Relaxed surfaces of BaMg4Si2 (P42/mnm)

Miller indices refer to the conventional cell with roughly a = 8.6 Å, c = 4.7 Å. A slab's termination, or an adsorbate's site, needn't be the most stable one. Unless it was free, the lattice is the bulk crystal's, which may come from another functional.

A (221) slab (10 Ba, 40 Mg and 20 Si atoms), relaxed in r2SCAN with the first 28 atoms held:
70
Lattice="12.3119 0 0 6.1559 10.7222 0 0 0 28.0678" pbc="T T F"
Si 2.671 1.857 11.68
Ba 6.156 1.857 11.68
Si 9.64 1.857 11.68
Mg 3.566 4.529 11.692
Mg 8.746 4.529 11.692
Mg 9.722 9.906 11.669
Mg 14.902 9.906 11.669
Mg 10.787 6.938 12.079
Mg 13.837 6.938 12.079
Si 12.312 9.248 12.607
Ba 12.312 3.654 12.94
Si 6.156 8.781 13.273
Mg 1.525 0.369 13.801
Mg 10.787 0.369 13.801
Mg 3.566 2.778 14.189
Mg 8.746 2.778 14.189
Ba 6.156 5.451 14.2
Si 9.64 5.451 14.2
Si 14.983 5.451 14.2
Mg 8.746 8.123 14.212
Mg 15.878 8.123 14.212
Mg 10.787 10.532 14.6
Mg 13.837 10.532 14.6
Si 6.156 2.12 15.128
Ba 12.312 7.248 15.46
Si 12.312 1.653 15.793
Mg 10.787 3.963 16.321
Mg 13.837 3.963 16.321
Ba 6.156 7.34 7.931
Si 6.156 1.558 8.355
Mg 4.652 3.748 8.824
Mg 7.66 3.748 8.824
Ba 12.312 8.944 8.886
Mg 3.578 0.843 9.108
Mg 8.734 0.843 9.108
Mg 9.736 6.287 9.197
Mg 14.887 6.287 9.197
Si 8.848 8.856 9.267
Si 15.775 8.856 9.267
Mg 10.696 3.426 9.555
Mg 13.928 3.426 9.555
Si 12.312 5.655 10.064
Ba 12.312 0.058 10.335
Si 6.156 5.263 10.669
Mg 4.642 7.524 11.317
Mg 7.67 7.524 11.317
Mg 2.55 0.993 16.636
Mg 9.761 0.993 16.636
Ba 6.156 9.123 16.635
Mg 8.724 6.409 16.663
Mg 15.9 6.409 16.663
Si 9.65 9.091 16.727
Si 14.973 9.091 16.727
Mg 4.686 3.466 17.132
Mg 7.626 3.466 17.132
Si 6.156 5.761 17.594
Ba 6.156 0.317 18.2
Si 12.312 5.323 18.33
Mg 10.68 7.52 18.804
Mg 13.944 7.52 18.804
Si 3.25 2.148 18.904
Si 9.062 2.148 18.904
Mg 9.743 4.69 19.198
Mg 14.881 4.69 19.198
Mg 8.651 10.133 19.201
Mg 15.973 10.133 19.201
Mg 4.677 7.179 19.494
Mg 7.635 7.179 19.494
Ba 12.312 2.019 19.581
Si 6.156 9.389 19.993
